Relaxed structures from a DFT study of Si substituting for Ni at the Σ9 (221)[1-10] symmetric tilt grain boundary in CsCl-type NiAl

They can include metastable forms and reference structures, such as a clean host or a free molecule. Learned potentials proposed many of the starting structures, and made any amorphous part.

A periodic cell (Al84Ni83Si), relaxed in r2SCAN with the first 21 atoms held:
168
Lattice="6.075 6.075 0 -6.075 6.075 0 0 0 27.7289" pbc="T T T"
Al -4.05 4.291 0.31
Al 0 4.291 0.31
Al 4.05 4.291 0.31
Ni 0 2.107 1.282
Ni -4.05 6.519 1.345
Ni 0 6.519 1.345
Ni 4.05 6.519 1.345
Ni -2.025 8.182 1.282
Ni 2.025 8.182 1.282
Ni -2.025 4.365 26.165
Ni 2.025 4.366 26.165
Ni 0 10.44 26.165
Ni -4.05 5.968 26.339
Ni 0 5.968 26.339
Ni 4.05 5.968 26.339
Al -2.025 2.268 27.45
Al 2.025 2.268 27.45
Al 0 8.343 27.45
Al 0 0.327 27.491
Al -2.025 6.402 27.491
Al 2.025 6.402 27.491
Al -2.025 5.571 2.276
Al 2.025 5.571 2.276
Al 0 11.645 2.276
Al -2.025 2.727 2.743
Al 2.025 2.727 2.743
Ni -4.052 4.195 2.734
Ni -0.002 4.196 2.732
Ni 4.049 4.195 2.734
Al 0 8.801 2.743
Ni 0 1.572 3.65
Ni -2.026 7.647 3.651
Ni 2.026 7.647 3.652
Al -4.05 6.246 3.998
Al 0 6.245 4
Al 4.05 6.247 3.999
Ni -2.027 4.792 4.524
Ni 2.025 4.791 4.524
Ni -0.001 10.866 4.525
Al 0 3.504 5.026
Al -2.025 9.577 5.03
Al 2.025 9.577 5.029
Ni -2.025 2.147 5.429
Ni 2.024 2.147 5.428
Ni -0.001 8.222 5.427
Al 0 0.784 5.94
Al -2.025 6.858 5.943
Al 2.024 6.858 5.943
Ni -4.051 5.523 6.4
Ni -0.001 5.521 6.402
Ni 4.05 5.524 6.4
Al -2.027 4.164 6.9
Al 2.024 4.164 6.9
Al -0.001 10.237 6.9
Ni -0.002 2.808 7.38
Ni -2.027 8.883 7.388
Ni 2.022 8.883 7.388
Al -4.051 7.55 7.825
Al -0.002 7.549 7.824
Al 4.047 7.55 7.825
Ni -0.002 0.114 8.336
Ni -2.029 6.186 8.349
Ni 2.025 6.186 8.349
Al -4.054 4.834 8.772
Al -0.003 4.83 8.772
Al 4.049 4.834 8.772
Ni -2.032 3.521 9.286
Ni 2.027 3.521 9.286
Ni -0.002 9.6 9.287
Al -0.003 2.102 9.758
Al -2.026 8.172 9.772
Al 2.02 8.172 9.772
Ni -4.055 6.813 10.127
Ni -0.003 6.809 10.12
Ni 4.05 6.812 10.127
Al -2.032 5.568 10.879
Al 2.025 5.568 10.879
Al -0.003 11.646 10.877
Ni -4.057 4.099 11.075
Ni -0.002 4.093 11.076
Ni 4.052 4.099 11.075
Al -2.031 2.76 11.604
Al 2.022 2.76 11.604
Al -0.004 8.844 11.596
Ni -0.005 1.743 12.287
Ni -0.005 6.15 12.424
Ni -2.018 7.805 12.361
Ni 2.008 7.805 12.361
Ni -4.045 6.184 12.46
Ni 4.035 6.185 12.461
Al -2.139 9.914 13.511
Al 2.129 9.914 13.51
Al -0.005 3.814 13.592
Al -2.015 5.759 13.633
Al 2.005 5.759 13.634
Al -0.005 11.935 13.603
Al -0.004 7.8 14.093
Al -4.044 7.863 14.177
Al 4.035 7.863 14.178
Ni -2.039 3.99 15.17
Ni 2.029 3.989 15.17
Ni -4.161 5.542 15.231
Ni 4.154 5.541 15.232
Ni -0.004 5.657 15.233
Si -0.005 10.048 15.271
Al -2.056 6.59 16.134
Al 2.049 6.59 16.134
Al -0.003 0.619 16.158
Ni -0.003 8.054 16.524
Al -0.003 3.392 16.634
Ni -4.073 7.945 16.602
Ni 4.068 7.945 16.602
Al -2.138 9.409 16.785
Al 2.132 9.409 16.784
Ni -0.002 10.589 17.461
Ni -1.988 4.567 17.553
Ni 1.985 4.568 17.553
Al -4.053 5.929 17.904
Al 4.046 5.93 17.904
Al -0.003 5.967 17.875
Ni -0.003 1.308 18.419
Ni -2.028 7.377 18.385
Ni 2.022 7.377 18.385
Al -2.021 2.596 18.91
Al 2.015 2.596 18.91
Al -0.003 8.662 18.897
Ni -0.002 3.963 19.324
Ni -2.024 10.021 19.317
Ni 2.019 10.021 19.316
Al -2.031 5.313 19.84
Al 2.025 5.314 19.841
Al -0.002 11.378 19.822
Ni -4.065 6.642 20.294
Ni -0.002 6.645 20.281
Ni 4.061 6.642 20.294
Al -0.002 1.925 20.79
Al -2.031 7.994 20.779
Al 2.025 7.994 20.778
Ni -2.025 3.273 21.272
Ni 2.019 3.273 21.272
Ni -0.003 9.344 21.259
Al -4.055 4.606 21.713
Al -0.003 4.615 21.716
Al 4.049 4.606 21.713
Ni -2.032 5.967 22.24
Ni 2.025 5.967 22.24
Ni -0.003 12.041 22.244
Al -4.053 7.317 22.661
Al -0.002 7.317 22.655
Al 4.049 7.317 22.661
Ni -0.002 2.56 23.177
Ni -2.027 8.628 23.173
Ni 2.023 8.628 23.173
Al -2.028 3.969 23.65
Al 2.024 3.969 23.65
Al -0.002 10.039 23.646
Ni -4.055 5.326 24.024
Ni -0.003 5.329 24.025
Ni 4.05 5.326 24.024
Al -0.002 0.506 24.753
Al -2.028 6.582 24.752
Al 2.025 6.581 24.752
Ni -4.054 8.047 24.964
Ni -0.002 8.044 24.964
Ni 4.048 8.047 24.964
Al -0.001 3.285 25.512
Al -2.025 9.358 25.509
Al 2.024 9.358 25.509

A periodic cell (Al84Ni83Si), relaxed in r2SCAN with the first 21 atoms held:
168
Lattice="6.075 6.075 0 -6.075 6.075 0 0 0 27.7289" pbc="T T T"
Al -4.05 4.291 0.31
Al 0 4.291 0.31
Al 4.05 4.291 0.31
Ni 0 2.107 1.282
Ni -4.05 6.519 1.345
Ni 0 6.519 1.345
Ni 4.05 6.519 1.345
Ni -2.025 8.182 1.282
Ni 2.025 8.182 1.282
Ni -2.025 4.365 26.165
Ni 2.025 4.366 26.165
Ni 0 10.44 26.165
Ni -4.05 5.968 26.339
Ni 0 5.968 26.339
Ni 4.05 5.968 26.339
Al -2.025 2.268 27.45
Al 2.025 2.268 27.45
Al 0 8.343 27.45
Al 0 0.327 27.491
Al -2.025 6.402 27.491
Al 2.025 6.402 27.491
Al -2.025 5.592 2.285
Al 2.025 5.592 2.285
Al 0 11.67 2.283
Al -2.026 2.743 2.738
Al 2.025 2.744 2.737
Ni -4.053 4.211 2.737
Ni -0.002 4.209 2.738
Ni 4.05 4.211 2.737
Al 0 8.818 2.736
Ni -0.001 1.604 3.662
Ni -2.023 7.677 3.661
Ni 2.022 7.678 3.661
Al -4.049 6.274 4.003
Al -0.001 6.269 4.006
Al 4.048 6.274 4.003
Ni -2.027 4.824 4.536
Ni 2.024 4.824 4.536
Ni -0.001 10.908 4.532
Al -0.001 3.538 5.04
Al -2.024 9.614 5.035
Al 2.022 9.614 5.035
Ni -2.03 2.184 5.431
Ni 2.028 2.185 5.43
Ni -0.001 8.258 5.423
Al -2.025 6.893 5.949
Al 2.022 6.893 5.949
Al -0.001 0.827 5.95
Ni -4.054 5.559 6.411
Ni -0.001 5.553 6.42
Ni 4.051 5.559 6.411
Al -2.031 4.201 6.919
Al 2.026 4.201 6.919
Al -0.002 10.283 6.907
Ni -0.003 2.856 7.4
Ni -2.016 8.927 7.386
Ni 2.01 8.926 7.387
Al -4.05 7.601 7.826
Al -0.003 7.59 7.83
Al 4.044 7.601 7.825
Ni -0.003 0.175 8.347
Ni -2.029 6.232 8.35
Ni 2.022 6.232 8.349
Al -4.064 4.886 8.791
Al -0.004 4.877 8.798
Al 4.058 4.886 8.791
Ni -2.03 3.571 9.325
Ni 2.024 3.573 9.325
Ni -0.003 9.644 9.288
Al -0.004 2.194 9.786
Al -2.031 8.224 9.76
Al 2.022 8.223 9.76
Ni -4.083 6.914 10.128
Ni 4.077 6.914 10.127
Ni -0.005 6.86 10.185
Al -2.133 5.587 10.807
Al 2.124 5.588 10.807
Al -0.004 11.701 10.863
Ni -4.067 4.101 11.11
Ni 4.059 4.101 11.109
Ni -0.004 4.232 11.183
Al -0.005 8.994 11.641
Al -2.057 2.805 11.667
Al 2.047 2.807 11.667
Ni -0.004 1.748 12.298
Si -0.006 6.241 12.338
Ni -1.917 7.715 12.298
Ni 1.905 7.716 12.299
Ni -4.057 6.216 12.439
Ni 4.044 6.218 12.438
Al -2.01 9.866 13.594
Al 1.997 9.866 13.595
Al -0.006 11.841 13.612
Al -0.006 3.742 13.66
Al -2.116 5.72 13.658
Al 2.105 5.721 13.659
Al -4.049 7.845 14.19
Al 4.041 7.845 14.19
Al -0.006 7.93 14.232
Ni -0.005 5.656 15.148
Ni -2.026 3.959 15.155
Ni 2.016 3.959 15.155
Ni -4.069 5.625 15.223
Ni 4.059 5.625 15.223
Ni -0.005 10.079 15.171
Al -0.004 0.498 16.158
Al -2.025 6.545 16.157
Al 2.016 6.545 16.158
Al -0.004 3.342 16.637
Ni -4.048 7.944 16.613
Ni -0.003 7.929 16.618
Ni 4.042 7.943 16.614
Al -2.028 9.411 16.625
Al 2.02 9.41 16.625
Ni -2.032 4.478 17.545
Ni 2.027 4.477 17.545
Ni -0.002 10.564 17.539
Al -4.054 5.888 17.883
Al -0.004 5.878 17.885
Al 4.047 5.888 17.883
Ni -0.004 1.268 18.409
Ni -2.025 7.337 18.401
Ni 2.018 7.337 18.401
Al -2.031 2.549 18.917
Al 2.024 2.548 18.917
Al -0.003 8.628 18.912
Ni -0.003 3.905 19.319
Ni -2.025 9.985 19.316
Ni 2.02 9.985 19.316
Al -2.028 5.27 19.831
Al 2.022 5.27 19.831
Al -0.003 11.349 19.831
Ni -4.05 6.606 20.288
Ni -0.002 6.607 20.285
Ni 4.045 6.606 20.288
Al -0.003 1.887 20.789
Al -2.027 7.962 20.785
Al 2.021 7.963 20.785
Ni -2.028 3.241 21.274
Ni 2.021 3.24 21.274
Ni -0.003 9.319 21.269
Al -4.053 4.579 21.714
Al -0.003 4.579 21.714
Al 4.046 4.579 21.714
Ni -2.029 5.937 22.236
Ni 2.021 5.937 22.236
Ni -0.004 12.011 22.238
Al -4.053 7.287 22.663
Al -0.003 7.289 22.661
Al 4.047 7.287 22.663
Ni -0.003 2.528 23.177
Ni -2.028 8.604 23.175
Ni 2.023 8.604 23.175
Al -2.027 3.946 23.649
Al 2.023 3.946 23.649
Al -0.002 10.02 23.648
Ni -4.053 5.299 24.031
Ni -0.003 5.301 24.03
Ni 4.047 5.299 24.031
Al -0.002 0.49 24.749
Al -2.027 6.566 24.748
Al 2.023 6.566 24.748
Ni -4.053 8.035 24.966
Ni -0.003 8.034 24.965
Ni 4.047 8.035 24.966
Al -0.001 3.267 25.516
Al -2.026 9.341 25.515
Al 2.024 9.341 25.516

A periodic cell (Al84Ni83Si), relaxed in r2SCAN with the first 21 atoms held:
168
Lattice="6.075 6.075 0 -6.075 6.075 0 0 0 27.7289" pbc="T T T"
Al -4.05 4.291 0.31
Al 0 4.291 0.31
Al 4.05 4.291 0.31
Ni 0 2.107 1.282
Ni -4.05 6.519 1.345
Ni 0 6.519 1.345
Ni 4.05 6.519 1.345
Ni -2.025 8.182 1.282
Ni 2.025 8.182 1.282
Ni -2.025 4.365 26.165
Ni 2.025 4.366 26.165
Ni 0 10.44 26.165
Ni -4.05 5.968 26.339
Ni 0 5.968 26.339
Ni 4.05 5.968 26.339
Al -2.025 2.268 27.45
Al 2.025 2.268 27.45
Al 0 8.343 27.45
Al 0 0.327 27.491
Al -2.025 6.402 27.491
Al 2.025 6.402 27.491
Al -2.024 5.585 2.283
Al 2.025 5.593 2.28
Al -0.001 11.661 2.283
Al -2.024 2.737 2.74
Al 2.025 2.739 2.734
Ni -4.052 4.202 2.736
Ni 0 4.208 2.732
Ni 4.048 4.208 2.732
Al -0.002 8.812 2.741
Ni 0.001 1.592 3.662
Ni -2.027 7.667 3.662
Ni 2.024 7.674 3.661
Al -4.05 6.263 3.991
Al 0.001 6.267 4.006
Al 4.049 6.267 4.006
Ni -2.025 4.816 4.536
Ni 2.024 4.82 4.521
Ni -0.002 10.892 4.536
Al -0.001 3.531 5.022
Al -2.025 9.606 5.021
Al 2.024 9.603 5.039
Ni -2.023 2.178 5.438
Ni 2.025 2.164 5.423
Ni -0.004 8.252 5.439
Al -0.006 0.798 5.946
Al -2.021 6.872 5.947
Al 2.024 6.888 5.95
Ni 0 5.536 6.418
Ni 4.048 5.536 6.418
Ni -4.05 5.555 6.387
Al -2.027 4.186 6.938
Al 2.024 4.179 6.887
Al -0.002 10.261 6.938
Ni 0.019 2.822 7.347
Ni -2.048 8.897 7.346
Ni 2.022 8.934 7.397
Al -4.052 7.585 7.829
Al -0.003 7.594 7.828
Al 4.048 7.595 7.827
Ni 2.023 6.156 8.325
Ni -0.001 0.16 8.37
Ni -2.03 6.235 8.37
Al -4.052 4.936 8.75
Al -0.031 4.833 8.778
Al 4.077 4.833 8.778
Ni 2.023 3.571 9.287
Ni -2.127 3.608 9.436
Ni 0.099 9.684 9.44
Al -0.02 2.17 9.743
Al 2.023 8.128 9.7
Al -2.011 8.244 9.743
Ni 0.029 6.832 10.094
Ni 4.017 6.833 10.094
Ni -4.052 6.976 10.166
Al 2.022 5.609 10.891
Al -1.972 5.672 10.874
Al -0.061 11.747 10.874
Ni -0.028 4.131 11.112
Ni 4.071 4.13 11.112
Si -4.055 4.062 11.23
Al 2.021 2.922 11.639
Al -1.893 2.637 11.655
Al -0.142 8.711 11.656
Ni 0.142 1.679 12.328
Ni -2.177 7.754 12.329
Ni 2.02 7.934 12.291
Ni -4.055 5.965 12.413
Ni 0.003 6.244 12.459
Ni 4.035 6.245 12.458
Al 0.012 3.813 13.597
Al -2.015 5.729 13.638
Al 2.02 5.8 13.63
Al -2.048 9.888 13.598
Al -0.021 11.804 13.638
Al 2.019 9.809 13.812
Al -4.055 7.842 14.138
Al -0.063 7.869 14.21
Al 4.103 7.869 14.21
Ni -2.011 3.976 15.186
Ni 2.02 3.982 15.151
Ni -4.055 5.65 15.231
Ni 0.007 5.644 15.209
Ni 4.033 5.644 15.209
Ni -0.024 10.051 15.186
Al -0.008 0.494 16.155
Al -2.026 6.569 16.155
Al 2.021 6.579 16.163
Al -0.001 3.344 16.629
Ni -0.006 7.949 16.627
Ni 4.05 7.949 16.627
Ni -4.053 7.954 16.594
Al -2.031 9.419 16.63
Al 2.021 9.421 16.691
Ni 2.023 4.49 17.53
Ni -2.024 4.501 17.554
Ni -0.006 10.576 17.554
Al -4.054 5.904 17.885
Al -0.001 5.893 17.884
Al 4.043 5.894 17.885
Ni -0.006 1.268 18.408
Ni -2.027 7.342 18.408
Ni 2.021 7.346 18.414
Al -2.029 2.562 18.92
Al 2.022 2.557 18.904
Al -0.003 8.636 18.92
Ni -0.001 3.914 19.316
Ni -2.03 9.989 19.316
Ni 2.022 9.999 19.327
Al -2.026 5.281 19.838
Al 2.022 5.275 19.828
Al -0.005 11.356 19.838
Ni -4.053 6.617 20.287
Ni 0 6.614 20.289
Ni 4.044 6.614 20.289
Al -0.004 1.895 20.788
Al -2.028 7.97 20.788
Al 2.022 7.971 20.791
Ni -2.03 3.25 21.277
Ni 2.021 3.247 21.267
Ni -0.003 9.325 21.277
Al -4.054 4.588 21.719
Al -0.002 4.584 21.715
Al 4.045 4.584 21.715
Ni -2.028 5.944 22.24
Ni 2.021 5.942 22.236
Ni -0.006 12.019 22.24
Al -4.053 7.294 22.663
Al -0.002 7.292 22.664
Al 4.045 7.292 22.665
Ni -0.004 2.534 23.176
Ni -2.027 8.609 23.176
Ni 2.022 8.61 23.178
Al 2.022 3.949 23.647
Al -2.027 3.951 23.651
Al -0.003 10.026 23.651
Ni -4.053 5.306 24.032
Ni -0.002 5.304 24.031
Ni 4.045 5.303 24.03
Al -0.003 0.494 24.75
Al -2.026 6.569 24.75
Al 2.023 6.568 24.749
Ni -4.053 8.037 24.966
Ni -0.003 8.037 24.967
Ni 4.046 8.037 24.967
Al -0.001 3.269 25.515
Al -2.026 9.344 25.515
Al 2.024 9.344 25.516

A periodic cell (Al84Ni83Si), relaxed in r2SCAN with the first 21 atoms held:
168
Lattice="6.075 6.075 0 -6.075 6.075 0 0 0 27.7289" pbc="T T T"
Al -4.05 4.291 0.31
Al 0 4.291 0.31
Al 4.05 4.291 0.31
Ni 0 2.107 1.282
Ni -4.05 6.519 1.345
Ni 0 6.519 1.345
Ni 4.05 6.519 1.345
Ni -2.025 8.182 1.282
Ni 2.025 8.182 1.282
Ni -2.025 4.365 26.165
Ni 2.025 4.366 26.165
Ni 0 10.44 26.165
Ni -4.05 5.968 26.339
Ni 0 5.968 26.339
Ni 4.05 5.968 26.339
Al -2.025 2.268 27.45
Al 2.025 2.268 27.45
Al 0 8.343 27.45
Al 0 0.327 27.491
Al -2.025 6.402 27.491
Al 2.025 6.402 27.491
Al -2.026 5.585 2.281
Al 2.025 5.588 2.278
Al 0.001 11.66 2.281
Al -2.022 2.739 2.737
Al 2.025 2.735 2.738
Ni -4.051 4.206 2.735
Ni 0.002 4.205 2.732
Ni 4.045 4.205 2.732
Al -0.004 8.814 2.738
Ni 0.003 1.587 3.66
Ni -2.03 7.662 3.66
Ni 2.025 7.676 3.655
Al -4.05 6.257 4.015
Al 0.001 6.266 3.996
Al 4.048 6.266 3.995
Ni -2.02 4.818 4.532
Ni 2.024 4.812 4.519
Ni -0.007 10.893 4.532
Al 0.001 3.526 5.028
Al -2.028 9.601 5.028
Al 2.024 9.615 5.029
Ni -2.024 2.177 5.419
Ni 2.024 2.168 5.434
Ni -0.004 8.252 5.419
Al 2.024 6.89 5.935
Al 0.001 0.803 5.951
Al -2.028 6.878 5.951
Ni 0.006 5.547 6.396
Ni 4.041 5.548 6.396
Ni -4.051 5.543 6.454
Al -2.024 4.192 6.913
Al 2.023 4.188 6.895
Al -0.005 10.266 6.913
Ni 0.004 2.834 7.378
Ni -2.034 8.908 7.378
Ni 2.023 8.935 7.363
Al -4.053 7.58 7.839
Al -0.011 7.584 7.811
Al 4.056 7.584 7.811
Ni 2.022 6.21 8.321
Ni 0.018 0.138 8.363
Ni -2.048 6.213 8.364
Al -0.011 4.858 8.768
Al 4.055 4.858 8.767
Al -4.053 4.868 8.866
Ni -2.029 3.56 9.311
Ni 2.022 3.552 9.284
Ni -0.001 9.634 9.311
Al 2.022 8.198 9.684
Al 0.005 2.162 9.767
Al -2.036 8.237 9.767
Ni -0.036 6.844 10.086
Ni 4.082 6.843 10.085
Ni -4.052 6.937 10.176
Al 2.021 5.584 10.78
Al -2.059 5.6 10.878
Al 0.026 11.675 10.877
Ni 0.016 4.189 11.12
Ni 4.027 4.19 11.12
Ni 2.021 9.991 11.222
Al -1.92 2.823 11.604
Al -0.114 8.899 11.605
Al 2.021 2.868 11.652
Ni 0.041 1.722 12.316
Ni -2.075 7.797 12.316
Ni 0.119 6.367 12.445
Ni 3.918 6.368 12.444
Si 2.019 7.784 12.384
Ni -4.056 6.125 12.46
Al -0.01 3.805 13.61
Al 2.019 5.591 13.627
Al -1.99 5.769 13.613
Al -2.026 9.88 13.611
Al -0.048 11.844 13.612
Al 2.018 9.962 13.707
Al -4.055 7.847 14.165
Al -0.128 7.909 14.243
Al 4.168 7.909 14.243
Ni 2.02 3.942 15.19
Ni -2.011 4.011 15.171
Ni 0.01 5.66 15.189
Ni 4.03 5.66 15.189
Ni -0.026 10.086 15.17
Ni -4.055 5.668 15.267
Al 2.02 6.579 16.14
Al -0.014 0.495 16.161
Al -2.02 6.57 16.161
Al -0.007 3.349 16.642
Ni -4.053 7.952 16.618
Ni 0.003 7.959 16.631
Ni 4.04 7.959 16.631
Al -2.025 9.425 16.643
Al 2.021 9.432 16.636
Ni 2.022 4.496 17.546
Ni -2.033 4.5 17.551
Ni 0.003 10.576 17.55
Al -4.054 5.905 17.894
Al 0.001 5.897 17.883
Al 4.041 5.898 17.884
Ni -0.008 1.272 18.414
Ni -2.024 7.347 18.413
Ni 2.021 7.352 18.402
Al -2.03 2.565 18.924
Al 2.022 2.561 18.916
Al -0.002 8.64 18.924
Ni -0.004 3.92 19.318
Ni -2.027 9.995 19.317
Ni 2.022 10 19.329
Al -2.027 5.283 19.838
Al 2.022 5.281 19.834
Al -0.005 11.358 19.838
Ni -4.053 6.62 20.294
Ni -0.001 6.617 20.289
Ni 4.045 6.617 20.29
Al -0.004 1.898 20.791
Al -2.027 7.973 20.791
Al 2.022 7.971 20.788
Ni 2.022 3.249 21.275
Ni -2.03 3.252 21.277
Ni -0.002 9.327 21.277
Al -4.053 4.589 21.72
Al -0.003 4.587 21.716
Al 4.046 4.587 21.716
Ni -2.029 5.945 22.241
Ni 2.021 5.944 22.238
Ni -0.004 12.02 22.241
Al -4.053 7.295 22.667
Al -0.002 7.294 22.664
Al 4.046 7.294 22.664
Ni -0.003 2.535 23.178
Ni -2.027 8.61 23.178
Ni 2.022 8.611 23.177
Al 2.023 3.951 23.65
Al -2.027 3.952 23.652
Al -0.003 10.027 23.652
Ni -4.053 5.305 24.033
Ni -0.003 5.306 24.031
Ni 4.046 5.306 24.031
Al 2.023 6.569 24.75
Al -0.003 0.495 24.751
Al -2.027 6.57 24.751
Ni -4.053 8.038 24.968
Ni -0.003 8.038 24.967
Ni 4.047 8.038 24.967
Al -0.001 3.27 25.516
Al -2.026 9.345 25.516
Al 2.024 9.344 25.517

A periodic cell (Al84Ni83Si), relaxed in r2SCAN with the first 21 atoms held:
168
Lattice="6.075 6.075 0 -6.075 6.075 0 0 0 27.7289" pbc="T T T"
Al -4.05 4.291 0.31
Al 0 4.291 0.31
Al 4.05 4.291 0.31
Ni 0 2.107 1.282
Ni -4.05 6.519 1.345
Ni 0 6.519 1.345
Ni 4.05 6.519 1.345
Ni -2.025 8.182 1.282
Ni 2.025 8.182 1.282
Ni -2.025 4.365 26.165
Ni 2.025 4.366 26.165
Ni 0 10.44 26.165
Ni -4.05 5.968 26.339
Ni 0 5.968 26.339
Ni 4.05 5.968 26.339
Al -2.025 2.268 27.45
Al 2.025 2.268 27.45
Al 0 8.343 27.45
Al 0 0.327 27.491
Al -2.025 6.402 27.491
Al 2.025 6.402 27.491
Al -2.025 5.584 2.277
Al 2.025 5.585 2.278
Al 0 11.659 2.277
Al -2.025 2.74 2.737
Al 2.025 2.739 2.737
Ni -4.052 4.206 2.732
Ni -0.001 4.206 2.732
Ni 4.048 4.206 2.732
Al -0.001 8.814 2.736
Ni 0 1.591 3.653
Ni -2.026 7.666 3.653
Ni 2.024 7.669 3.653
Al -4.05 6.264 3.996
Al 0 6.265 3.995
Al 4.049 6.265 3.995
Ni -2.025 4.815 4.524
Ni 2.024 4.814 4.523
Ni -0.003 10.89 4.524
Al 0 3.526 5.027
Al -2.027 9.6 5.027
Al 2.024 9.605 5.026
Ni -2.026 2.173 5.421
Ni 2.024 2.168 5.426
Ni -0.001 8.248 5.422
Al -0.002 0.81 5.942
Al -2.025 6.885 5.942
Al 2.024 6.885 5.939
Ni 0.001 5.549 6.396
Ni 4.047 5.549 6.395
Ni -4.051 5.553 6.399
Al -2.026 4.195 6.898
Al 2.023 4.19 6.894
Al -0.003 10.27 6.898
Ni -0.003 2.838 7.383
Ni -2.028 8.912 7.383
Ni 2.022 8.919 7.377
Al -4.053 7.58 7.833
Al -0.001 7.584 7.817
Al 4.046 7.584 7.817
Ni -0.005 0.151 8.343
Ni -2.025 6.226 8.343
Ni 2.023 6.22 8.335
Al -4.053 4.879 8.766
Al -0.003 4.868 8.769
Al 4.047 4.868 8.768
Ni -2.03 3.565 9.283
Ni 2.022 3.563 9.273
Ni -0.001 9.64 9.283
Al 2.021 8.218 9.746
Al -0.006 2.141 9.764
Al -2.028 8.216 9.764
Ni 0.002 6.854 10.117
Ni 4.04 6.853 10.117
Ni -4.054 6.851 10.162
Al -2.03 5.612 10.857
Al 2.021 5.598 10.859
Al -0.003 11.687 10.857
Ni -4.053 4.146 11.06
Ni -0.017 4.141 11.083
Ni 4.061 4.141 11.082
Al -2.023 2.797 11.597
Al 2.02 2.834 11.57
Al -0.012 8.872 11.597
Ni 0.009 1.765 12.325
Ni -2.046 7.839 12.324
Ni 2.019 7.798 12.258
Ni 0.025 6.237 12.436
Ni 4.013 6.237 12.436
Ni -4.056 6.184 12.542
Al 2.019 9.834 13.459
Al 0.002 3.853 13.574
Al -1.944 5.781 13.563
Al 2.019 5.792 13.634
Al -2.039 9.929 13.574
Al -0.092 11.857 13.563
Al -4.055 7.999 14.07
Al -0.012 7.924 14.174
Al 4.05 7.925 14.174
Si -4.056 5.614 15.118
Ni 2.019 3.996 15.176
Ni -2.182 4.104 15.18
Ni 0.013 5.663 15.187
Ni 4.027 5.663 15.187
Ni 0.142 10.179 15.18
Al -0.092 0.492 16.179
Al -1.942 6.566 16.179
Al 2.021 6.601 16.154
Ni -4.054 7.77 16.47
Al 0.009 3.353 16.608
Ni 0.007 7.995 16.605
Ni 4.035 7.995 16.605
Al -2.042 9.428 16.607
Al 2.021 9.391 16.789
Ni 2.023 4.539 17.538
Ni -1.992 4.498 17.591
Ni -0.037 10.573 17.592
Al 0.014 5.91 17.9
Al 4.028 5.911 17.9
Al -4.054 5.894 17.977
Ni -0.003 1.269 18.395
Ni -2.031 7.343 18.395
Ni 2.021 7.341 18.427
Al 2.021 2.549 18.84
Al -2.025 2.552 18.934
Al -0.008 8.627 18.934
Ni 0.01 3.905 19.307
Ni -2.041 9.98 19.307
Ni 2.022 9.985 19.352
Al 2.022 5.274 19.839
Al -2.019 5.281 19.857
Al -0.013 11.357 19.858
Ni -4.053 6.63 20.316
Ni 0.005 6.611 20.306
Ni 4.039 6.61 20.306
Al -0.005 1.893 20.785
Al -2.027 7.969 20.785
Al 2.022 7.966 20.805
Ni 2.021 3.241 21.235
Ni -2.034 3.247 21.288
Ni 0.001 9.321 21.288
Al -4.054 4.59 21.731
Al -0.001 4.577 21.716
Al 4.044 4.577 21.716
Ni -2.024 5.948 22.249
Ni 2.021 5.937 22.244
Ni -0.009 12.023 22.25
Al -4.053 7.302 22.669
Al 0 7.291 22.672
Al 4.044 7.291 22.672
Ni -0.008 2.533 23.18
Ni -2.022 8.608 23.18
Ni 2.022 8.609 23.189
Al 2.023 3.941 23.64
Al -2.028 3.952 23.657
Al -0.001 10.027 23.657
Ni -4.053 5.311 24.035
Ni 0.001 5.298 24.031
Ni 4.043 5.298 24.03
Al -0.006 0.494 24.754
Al -2.023 6.569 24.754
Al 2.023 6.565 24.753
Ni -4.053 8.036 24.968
Ni 0.001 8.038 24.971
Ni 4.044 8.038 24.971
Al 0 3.268 25.518
Al -2.026 9.343 25.518
Al 2.024 9.346 25.52
